Relaxed structures from a DFT study of Ti on Si's site at the C core of the Frank partial of vacancy type in SiC (P63mc)

They can include metastable forms and reference structures, such as a clean host or a free molecule. Learned potentials proposed many of the starting structures, and made any amorphous part.

The defect in the dipole's cell (C360Si359Ti, charge -2), relaxed in r2SCAN:
720
Lattice="15.9459 -19.0004 0.0069 16.0182 19.0004 0.1043 0 0 12.3107" pbc="T T T"
C 14.192 -6.485 0.044
C 19.479 -6.544 0.06
Si 15.979 -5.925 0.057
Si 21.235 -5.856 0.064
C 16.022 -4.056 0.084
C 21.248 -3.997 0.076
C 10.698 -3.713 0.059
Si 17.789 -3.431 0.084
Si 12.533 -3.325 0.088
C 17.858 -1.562 0.105
Si 16.12 -0.929 0.122
Si 21.346 -0.898 0.095
C 16.102 0.934 0.139
C 21.236 0.92 0.128
Si 19.523 1.543 0.121
C 9.015 2.979 0.087
C 14.288 3.416 0.131
C 19.488 3.419 0.107
Si 10.732 3.768 0.12
Si 21.258 3.964 0.099
Si 16.031 4.057 0.117
C 10.703 5.631 0.097
Si 7.126 5.762 0.057
C 21.28 5.838 0.089
C 16.011 5.933 0.1
Si 12.464 6.39 0.099
Si 17.776 6.566 0.093
C 7.131 7.666 0.06
C 12.473 8.267 0.086
Si 10.665 8.696 0.079
Si 15.995 9.079 0.082
C 10.665 10.575 0.066
C 12.648 -1.495 0.163
Si 10.93 -0.828 0.186
C 11.006 0.956 0.211
Si 14.372 1.555 0.163
Ti 8.995 0.954 0.484
Si 6.383 0.198 1.304
C 7.987 -3.339 1.435
Si 4.458 -2.319 1.439
C 4.506 -0.364 1.369
C 16.796 -16.754 1.492
C 18.629 -14.202 1.528
C 13.244 -14.035 1.521
Si 15.037 -13.489 1.527
C 15.049 -11.568 1.548
C 9.736 -11.102 1.529
Si 13.29 -10.822 1.543
C 7.946 -8.396 1.511
Si 11.514 -8.15 1.544
C 6.16 -5.689 1.488
Si 7.966 -5.244 1.477
C 2.631 -2.907 1.464
Si 0.795 0.322 1.456
C 6.391 2.269 1.487
Si 2.675 2.875 1.484
Si 20.416 -13.519 1.551
C 20.408 -11.588 1.574
Si 18.613 -10.995 1.563
C 18.6 -9.095 1.577
C 13.268 -8.928 1.556
C 23.926 -8.739 1.601
Si 16.831 -8.454 1.574
Si 22.119 -8.297 1.592
C 16.842 -6.565 1.593
C 22.117 -6.433 1.602
C 11.516 -6.265 1.558
Si 18.609 -5.931 1.6
Si 13.335 -5.827 1.584
Si 23.865 -5.697 1.604
C 18.64 -4.061 1.618
C 13.386 -3.976 1.621
C 23.841 -3.884 1.607
Si 15.173 -3.411 1.626
Si 20.394 -3.396 1.618
Si 9.803 -3.013 1.597
Si 25.485 -2.948 1.606
C 29.114 -2.93 1.599
C 20.478 -1.543 1.633
Si 24.215 -1.064 1.601
Si 18.723 -0.93 1.643
C 30.908 -0.305 1.583
C 25.293 0.466 1.573
Si 27.19 0.527 1.59
C 27.38 2.523 1.607
Si 29.192 3.024 1.608
Si 8.072 3.35 1.614
C 22.099 3.348 1.638
Si 23.887 3.779 1.612
Si 18.645 4.048 1.646
C 8.034 5.25 1.617
C 23.939 5.639 1.617
C 13.373 5.849 1.642
C 18.642 5.928 1.633
Si 25.759 5.993 1.624
Si 9.789 6.115 1.629
Si 15.129 6.539 1.637
Si 20.423 6.491 1.627
C 9.802 7.996 1.62
Si 7.986 8.386 1.603
C 15.125 8.427 1.624
C 20.42 8.381 1.619
Si 23.996 8.71 1.62
Si 13.333 8.951 1.623
Si 18.659 9.068 1.618
C 13.321 10.849 1.61
C 18.642 10.969 1.607
Si 11.511 11.313 1.605
Si 22.201 11.4 1.608
Si 16.859 11.631 1.607
C 11.496 13.226 1.599
C 16.842 13.553 1.596
Si 13.217 14.098 1.598
Si 18.638 14.166 1.589
Si 14.973 16.757 1.584
C 15.253 -1.548 1.66
Si 13.525 -0.907 1.69
C 13.531 0.934 1.71
C 18.666 0.93 1.66
Si 11.785 1.518 1.748
Si 22.192 1.479 1.674
Si 16.943 1.563 1.67
C 11.673 3.335 1.675
C 16.89 3.441 1.656
Si 13.406 3.996 1.666
C 9.867 -1.16 1.765
C 8.627 -0.176 2.22
C 7.212 -0.659 2.722
Si 7.143 -2.572 2.946
Si 3.568 0.299 2.942
C 14.054 -16.691 3.038
Si 15.879 -16.1 3.036
Si 8.847 -7.861 3.05
C 8.829 -5.96 3.031
Si 5.299 -4.975 3.021
C 5.32 -3.043 2.99
C 1.726 -0.328 2.982
C 3.603 2.232 3.013
Si 5.424 2.9 3.038
C 15.924 -14.172 3.061
Si 17.719 -13.557 3.07
Si 12.387 -13.299 3.063
C 17.723 -11.637 3.095
C 12.391 -11.382 3.079
Si 15.947 -10.968 3.091
Si 21.268 -10.878 3.12
Si 10.64 -10.576 3.07
C 15.937 -9.072 3.107
C 21.253 -8.992 3.126
C 10.602 -8.681 3.077
Si 14.179 -8.363 3.1
Si 19.474 -8.429 3.121
Si 24.8 -8.028 3.142
C 14.192 -6.484 3.12
C 19.479 -6.544 3.137
C 24.8 -6.161 3.143
Si 15.979 -5.925 3.133
Si 21.236 -5.856 3.142
Si 10.655 -5.572 3.095
Si 26.519 -5.246 3.145
C 10.695 -3.702 3.136
Si 22.989 -3.302 3.146
C 26.49 -3.322 3.144
Si 28.16 -2.32 3.138
C 23.146 -1.417 3.146
C 28.085 -0.269 3.129
Si 29.965 0.353 3.127
Si 24.455 1.26 3.103
C 24.715 3.099 3.146
Si 26.546 3.316 3.149
C 5.395 4.867 3.081
Si 7.123 5.761 3.143
C 7.13 7.666 3.141
C 10.665 10.573 3.145
C 21.303 10.835 3.148
C 15.975 10.981 3.148
Si 14.176 11.559 3.147
Si 19.535 11.572 3.146
C 14.148 13.497 3.138
C 19.519 13.489 3.132
Si 15.928 14.188 3.134
C 15.907 16.116 3.122
Si 17.727 16.746 3.107
C 16.022 -4.056 3.159
C 21.249 -3.997 3.153
Si 17.789 -3.431 3.16
Si 12.536 -3.329 3.163
C 17.857 -1.562 3.18
C 12.656 -1.501 3.231
Si 16.119 -0.93 3.195
Si 21.346 -0.897 3.172
C 16.097 0.934 3.211
C 21.236 0.92 3.205
Si 19.523 1.544 3.198
Si 14.366 1.555 3.236
C 8.99 2.876 3.187
C 14.286 3.415 3.207
C 19.488 3.419 3.184
Si 10.737 3.757 3.208
Si 21.258 3.964 3.176
Si 16.03 4.057 3.194
C 26.613 5.249 3.161
C 10.692 5.616 3.178
C 21.28 5.838 3.167
C 16.01 5.932 3.178
Si 23.081 6.312 3.158
Si 12.462 6.384 3.178
Si 17.776 6.565 3.171
C 23.079 8.194 3.158
C 12.471 8.262 3.164
C 17.77 8.46 3.16
Si 10.664 8.694 3.158
Si 21.324 8.94 3.157
Si 15.995 9.078 3.16
Si 10.938 -0.857 3.272
C 11.008 0.928 3.328
Si 9.192 1.027 3.502
Si 6.324 0.187 4.346
C 7.988 -3.342 4.511
C 2.621 -2.913 4.544
Si 4.443 -2.327 4.518
C 4.478 -0.376 4.453
Si 0.792 0.321 4.535
C 16.794 -16.755 4.569
C 18.627 -14.202 4.605
C 13.244 -14.036 4.598
Si 15.037 -13.489 4.604
Si 20.413 -13.52 4.627
C 15.049 -11.568 4.625
C 9.736 -11.102 4.607
Si 18.612 -10.995 4.64
Si 13.29 -10.822 4.621
C 13.268 -8.928 4.633
C 7.946 -8.396 4.589
Si 11.514 -8.149 4.62
C 11.516 -6.264 4.633
C 6.16 -5.69 4.565
Si 7.966 -5.244 4.557
C 6.354 2.272 4.566
Si 2.673 2.875 4.561
C 20.407 -11.588 4.65
C 18.6 -9.095 4.655
C 23.927 -8.739 4.679
Si 16.831 -8.454 4.651
Si 22.12 -8.297 4.67
C 16.842 -6.565 4.67
C 22.117 -6.433 4.679
Si 18.609 -5.931 4.677
Si 13.336 -5.828 4.66
Si 23.865 -5.697 4.681
C 18.64 -4.062 4.695
C 13.389 -3.978 4.696
C 23.84 -3.884 4.685
Si 15.175 -3.413 4.702
Si 20.394 -3.396 4.695
Si 9.806 -3.012 4.682
Si 25.485 -2.948 4.684
C 29.113 -2.931 4.677
C 15.258 -1.55 4.734
C 20.479 -1.543 4.71
Si 24.215 -1.064 4.679
Si 18.724 -0.931 4.719
C 30.906 -0.306 4.661
C 25.293 0.466 4.651
Si 27.19 0.527 4.668
C 18.666 0.929 4.735
Si 16.942 1.562 4.745
C 27.38 2.523 4.684
Si 29.192 3.024 4.685
Si 8.039 3.313 4.704
C 22.099 3.348 4.715
C 16.89 3.441 4.732
Si 23.887 3.779 4.69
Si 13.409 3.995 4.744
Si 18.645 4.048 4.723
C 8.033 5.225 4.69
C 23.939 5.639 4.694
C 13.372 5.847 4.72
C 18.642 5.928 4.711
Si 25.759 5.993 4.701
Si 9.782 6.107 4.71
Si 15.129 6.538 4.715
Si 20.423 6.491 4.705
C 9.8 7.99 4.698
Si 7.985 8.386 4.68
C 15.125 8.426 4.702
C 20.42 8.38 4.697
Si 23.996 8.709 4.698
Si 13.332 8.949 4.701
Si 18.659 9.067 4.697
C 13.32 10.848 4.688
C 18.641 10.967 4.688
Si 11.511 11.313 4.683
Si 22.201 11.399 4.687
Si 16.858 11.629 4.686
C 11.496 13.225 4.677
C 16.839 13.551 4.675
Si 13.216 14.097 4.676
Si 18.633 14.162 4.668
Si 14.972 16.757 4.662
Si 13.531 -0.91 4.764
C 13.546 0.931 4.788
Si 11.81 1.512 4.842
Si 22.192 1.478 4.751
C 11.675 3.328 4.757
C 9.927 -1.175 4.859
C 8.748 -0.076 5.16
C 7.272 -0.57 5.729
Si 7.173 -2.524 6.002
Si 3.561 0.297 6.023
C 14.054 -16.691 6.116
Si 15.879 -16.1 6.115
C 15.923 -14.173 6.139
Si 17.719 -13.557 6.148
Si 12.387 -13.3 6.14
Si 10.64 -10.576 6.148
Si 8.848 -7.861 6.128
C 8.831 -5.96 6.109
Si 5.31 -4.961 6.097
C 5.341 -3.016 6.064
C 1.722 -0.329 6.063
C 3.594 2.232 6.093
Si 5.409 2.904 6.113
C 17.723 -11.637 6.173
C 12.392 -11.382 6.156
Si 15.947 -10.968 6.168
Si 21.268 -10.88 6.197
C 15.938 -9.072 6.184
C 21.253 -8.993 6.204
C 10.603 -8.681 6.153
Si 14.179 -8.364 6.178
Si 19.474 -8.429 6.199
Si 24.8 -8.027 6.22
C 14.194 -6.486 6.197
C 19.479 -6.544 6.215
C 24.801 -6.16 6.22
Si 15.98 -5.926 6.21
Si 21.235 -5.856 6.219
Si 10.658 -5.575 6.172
Si 26.519 -5.246 6.222
C 16.024 -4.057 6.236
C 21.248 -3.997 6.231
C 10.702 -3.709 6.213
Si 17.791 -3.432 6.237
Si 12.543 -3.333 6.24
Si 22.988 -3.302 6.224
C 26.49 -3.322 6.222
Si 28.16 -2.32 6.216
C 23.146 -1.417 6.224
C 28.085 -0.269 6.208
Si 29.965 0.353 6.206
Si 24.455 1.26 6.181
C 24.715 3.099 6.223
Si 26.546 3.316 6.227
C 5.39 4.87 6.159
C 26.613 5.249 6.239
Si 7.122 5.754 6.216
C 21.28 5.837 6.245
Si 23.081 6.312 6.235
Si 17.776 6.565 6.249
C 7.131 7.66 6.215
C 23.079 8.194 6.236
C 12.47 8.261 6.242
C 17.77 8.46 6.238
Si 10.663 8.693 6.235
Si 21.324 8.941 6.235
Si 15.995 9.078 6.238
C 10.665 10.572 6.222
C 21.304 10.836 6.227
C 15.975 10.981 6.227
Si 14.175 11.558 6.225
Si 19.539 11.576 6.223
C 14.148 13.497 6.216
C 19.526 13.498 6.209
Si 15.927 14.187 6.212
C 15.905 16.115 6.201
Si 17.724 16.746 6.187
C 17.861 -1.563 6.257
C 12.678 -1.507 6.311
Si 16.124 -0.931 6.272
Si 21.345 -0.898 6.25
C 16.106 0.933 6.288
C 21.235 0.92 6.282
Si 19.522 1.543 6.274
Si 14.378 1.553 6.315
C 8.989 2.871 6.267
C 14.29 3.414 6.284
C 19.488 3.419 6.261
Si 10.735 3.755 6.287
Si 21.258 3.964 6.254
Si 16.033 4.057 6.271
C 10.691 5.613 6.256
C 16.011 5.932 6.255
Si 12.462 6.383 6.256
Si 10.97 -0.862 6.359
C 11.038 0.926 6.415
Si 9.222 1.031 6.559
Si 6.359 0.226 7.4
C 4.498 -0.362 7.523
C 16.794 -16.754 7.649
C 6.165 -5.683 7.642
Si 7.969 -5.234 7.63
C 7.997 -3.325 7.579
C 2.63 -2.906 7.621
Si 4.456 -2.312 7.593
Si 0.794 0.321 7.615
C 6.356 2.285 7.642
Si 2.671 2.875 7.641
C 18.626 -14.201 7.684
C 13.244 -14.035 7.676
Si 15.038 -13.489 7.682
Si 20.412 -13.517 7.706
C 15.049 -11.568 7.703
C 20.406 -11.587 7.728
C 9.736 -11.102 7.684
Si 18.611 -10.994 7.718
Si 13.291 -10.823 7.699
C 18.599 -9.094 7.733
C 13.269 -8.929 7.711
Si 16.83 -8.453 7.729
C 7.946 -8.395 7.666
Si 22.119 -8.297 7.747
Si 11.515 -8.152 7.697
C 16.841 -6.565 7.748
C 11.52 -6.27 7.708
Si 13.338 -5.831 7.738
C 30.907 -0.306 7.741
C 25.293 0.466 7.729
Si 27.19 0.527 7.746
Si 18.638 14.168 7.745
Si 14.973 16.757 7.741
C 23.926 -8.738 7.755
C 22.116 -6.433 7.757
Si 18.608 -5.93 7.755
Si 23.865 -5.697 7.759
C 18.64 -4.061 7.773
C 13.394 -3.982 7.773
C 23.84 -3.884 7.762
Si 15.179 -3.414 7.78
Si 20.394 -3.396 7.773
Si 9.816 -3.012 7.755
Si 25.485 -2.948 7.761
C 29.114 -2.93 7.755
C 15.27 -1.552 7.813
C 20.479 -1.543 7.788
Si 24.214 -1.064 7.757
Si 13.548 -0.911 7.842
Si 18.724 -0.931 7.798
C 18.668 0.929 7.814
Si 22.191 1.478 7.829
Si 16.946 1.562 7.824
C 27.38 2.523 7.762
Si 29.192 3.024 7.763
Si 8.042 3.317 7.781
C 11.681 3.33 7.833
C 22.099 3.348 7.793
C 16.891 3.44 7.81
Si 23.887 3.779 7.768
Si 13.413 3.996 7.822
Si 18.645 4.048 7.8
C 8.033 5.228 7.766
C 23.939 5.639 7.772
C 13.374 5.848 7.797
C 18.643 5.928 7.789
Si 25.759 5.993 7.779
Si 9.781 6.109 7.787
Si 15.13 6.539 7.792
Si 20.423 6.492 7.783
C 9.8 7.992 7.774
Si 7.985 8.387 7.755
C 15.125 8.426 7.78
C 20.42 8.381 7.775
Si 23.996 8.71 7.776
Si 13.332 8.949 7.778
Si 18.66 9.069 7.775
C 13.32 10.848 7.765
C 18.643 10.971 7.765
Si 11.511 11.313 7.76
Si 22.203 11.403 7.764
Si 16.86 11.631 7.763
C 11.496 13.226 7.755
C 16.843 13.554 7.752
Si 13.216 14.098 7.754
C 9.943 -1.175 7.928
C 13.563 0.93 7.867
Si 11.832 1.516 7.922
C 8.763 -0.062 8.203
C 7.285 -0.557 8.788
C 5.349 -3.009 9.14
Si 7.182 -2.515 9.073
C 1.735 -0.326 9.141
Si 3.581 0.303 9.099
C 14.054 -16.691 9.194
Si 15.88 -16.1 9.193
C 15.924 -14.172 9.217
Si 17.72 -13.556 9.227
Si 12.387 -13.299 9.218
C 12.391 -11.382 9.234
Si 15.947 -10.968 9.247
Si 10.64 -10.576 9.226
C 10.603 -8.68 9.231
Si 8.848 -7.859 9.204
C 8.832 -5.957 9.184
Si 10.662 -5.582 9.245
Si 5.314 -4.956 9.174
C 3.6 2.236 9.172
Si 5.417 2.91 9.19
C 5.391 4.874 9.236
C 17.724 -11.636 9.251
Si 21.267 -10.877 9.274
C 15.937 -9.072 9.262
C 21.252 -8.991 9.282
Si 14.179 -8.364 9.256
Si 19.473 -8.428 9.277
Si 24.8 -8.027 9.297
C 14.193 -6.485 9.277
C 19.478 -6.543 9.293
C 24.8 -6.161 9.298
Si 15.98 -5.925 9.29
Si 21.235 -5.856 9.297
Si 26.519 -5.245 9.3
C 16.023 -4.056 9.317
C 21.248 -3.996 9.309
C 10.711 -3.722 9.281
Si 17.79 -3.432 9.317
Si 12.549 -3.337 9.316
Si 22.988 -3.302 9.302
C 26.49 -3.322 9.299
Si 28.16 -2.319 9.293
C 17.86 -1.563 9.338
C 23.146 -1.417 9.301
Si 21.345 -0.898 9.328
C 28.085 -0.269 9.285
Si 29.966 0.354 9.284
Si 24.455 1.26 9.258
C 8.998 2.878 9.34
C 24.714 3.099 9.301
Si 26.546 3.316 9.305
C 19.488 3.419 9.34
Si 21.258 3.964 9.332
Si 16.034 4.057 9.349
C 26.613 5.249 9.317
C 10.693 5.619 9.331
Si 7.12 5.766 9.288
C 21.28 5.838 9.322
C 16.013 5.933 9.332
Si 23.081 6.312 9.313
Si 12.463 6.385 9.334
Si 17.777 6.566 9.326
C 7.128 7.669 9.288
C 23.079 8.195 9.314
C 12.471 8.263 9.319
C 17.77 8.461 9.315
Si 10.663 8.695 9.312
Si 21.325 8.942 9.312
Si 15.996 9.079 9.316
C 10.665 10.574 9.299
C 21.305 10.838 9.304
C 15.976 10.983 9.304
Si 14.176 11.56 9.302
Si 19.541 11.579 9.301
C 14.15 13.499 9.293
C 19.53 13.502 9.286
Si 15.93 14.19 9.289
C 15.91 16.118 9.279
Si 17.732 16.749 9.264
C 12.693 -1.512 9.383
Si 10.993 -0.866 9.42
Si 16.123 -0.931 9.355
C 16.11 0.933 9.369
C 21.235 0.92 9.361
Si 19.522 1.543 9.354
Si 14.384 1.554 9.396
C 14.293 3.416 9.362
Si 10.743 3.762 9.363
C 11.057 0.922 9.481
Si 9.251 1.042 9.617
Si 6.387 0.242 10.486
C 4.523 -0.359 10.607
C 16.796 -16.753 10.726
C 7.946 -8.395 10.743
C 6.165 -5.682 10.719
Si 7.969 -5.234 10.707
C 8.001 -3.324 10.657
C 2.637 -2.903 10.699
Si 4.466 -2.31 10.67
Si 0.797 0.322 10.691
C 6.374 2.291 10.72
Si 2.675 2.876 10.719
C 18.628 -14.201 10.762
C 13.244 -14.035 10.754
Si 15.037 -13.489 10.76
Si 20.416 -13.519 10.785
C 15.049 -11.568 10.781
C 20.408 -11.587 10.807
C 9.736 -11.101 10.762
Si 18.613 -10.994 10.796
Si 13.29 -10.823 10.776
C 18.599 -9.095 10.81
C 13.268 -8.928 10.789
C 23.925 -8.738 10.834
Si 16.831 -8.453 10.807
Si 22.119 -8.296 10.825
Si 11.515 -8.15 10.776
C 16.841 -6.565 10.826
C 22.116 -6.432 10.835
C 11.517 -6.267 10.789
Si 18.608 -5.93 10.833
Si 13.336 -5.828 10.819
Si 23.865 -5.697 10.837
C 23.84 -3.884 10.84
Si 9.828 -3.039 10.818
Si 25.485 -2.948 10.839
C 29.114 -2.93 10.832
Si 24.214 -1.064 10.834
C 30.909 -0.305 10.817
C 25.293 0.466 10.806
Si 27.19 0.527 10.823
C 27.38 2.523 10.84
Si 29.192 3.024 10.841
Si 23.887 3.779 10.845
C 8.029 5.253 10.83
C 23.939 5.639 10.85
Si 7.985 8.387 10.832
C 13.321 10.85 10.842
C 18.644 10.972 10.842
Si 11.511 11.314 10.838
Si 22.204 11.404 10.841
Si 16.861 11.633 10.841
C 11.496 13.226 10.832
C 16.845 13.556 10.83
Si 13.217 14.098 10.831
Si 18.642 14.171 10.822
Si 14.974 16.758 10.818
C 18.64 -4.061 10.852
C 13.388 -3.977 10.858
Si 15.175 -3.412 10.861
Si 20.394 -3.396 10.851
C 15.259 -1.549 10.897
C 20.479 -1.543 10.867
Si 13.533 -0.905 10.928
Si 18.724 -0.931 10.877
C 13.559 0.935 10.942
C 18.667 0.929 10.894
Si 22.192 1.479 10.907
Si 16.944 1.562 10.905
Si 8.067 3.347 10.856
C 11.685 3.341 10.905
C 22.099 3.348 10.871
C 16.89 3.441 10.889
Si 13.414 4 10.898
Si 18.645 4.048 10.879
C 13.377 5.852 10.874
C 18.642 5.928 10.866
Si 25.759 5.994 10.857
Si 9.785 6.117 10.864
Si 15.131 6.541 10.869
Si 20.423 6.492 10.86
C 9.801 7.998 10.851
C 15.126 8.428 10.856
C 20.42 8.381 10.852
Si 23.996 8.71 10.853
Si 13.333 8.951 10.855
Si 18.66 9.07 10.852
C 9.969 -1.214 10.964
Si 11.824 1.526 10.999
C 8.828 -0.154 11.17
C 7.373 -0.546 11.878
C 5.358 -3.003 12.218
Si 7.199 -2.528 12.167
C 1.734 -0.326 12.216
Si 3.58 0.303 12.175
C 3.605 2.235 12.249
C 14.054 -16.691 12.271
Si 15.88 -16.1 12.27
C 15.924 -14.172 12.295
Si 17.72 -13.557 12.304
Si 12.387 -13.299 12.296
C 17.724 -11.636 12.329
C 12.391 -11.382 12.312
Si 15.947 -10.968 12.324
Si 10.64 -10.576 12.303
C 15.937 -9.072 12.34
C 10.602 -8.68 12.31
Si 14.179 -8.364 12.334
Si 8.847 -7.86 12.282
C 8.829 -5.959 12.263
Si 10.657 -5.578 12.329
Si 5.316 -4.956 12.252
Si 24.455 1.26 12.336
Si 5.426 2.899 12.267
C 5.398 4.867 12.317
Si 17.731 16.749 12.34
Si 21.269 -10.878 12.353
C 21.253 -8.992 12.359
Si 19.474 -8.429 12.354
Si 24.8 -8.027 12.375
C 24.8 -6.161 12.376
Si 26.519 -5.246 12.378
Si 22.989 -3.302 12.38
C 26.49 -3.322 12.377
Si 28.16 -2.319 12.371
C 23.146 -1.417 12.379
C 28.085 -0.269 12.363
Si 29.966 0.354 12.36
C 24.714 3.099 12.379
Si 26.546 3.316 12.382
C 26.612 5.249 12.394
Si 23.081 6.312 12.391
C 23.079 8.195 12.391
C 17.77 8.461 12.392
Si 21.324 8.941 12.389
C 21.305 10.837 12.38
C 15.976 10.983 12.381
Si 14.176 11.56 12.38
Si 19.541 11.579 12.378
C 14.149 13.499 12.371
C 19.531 13.503 12.364
Si 15.929 14.19 12.366
C 15.909 16.118 12.355
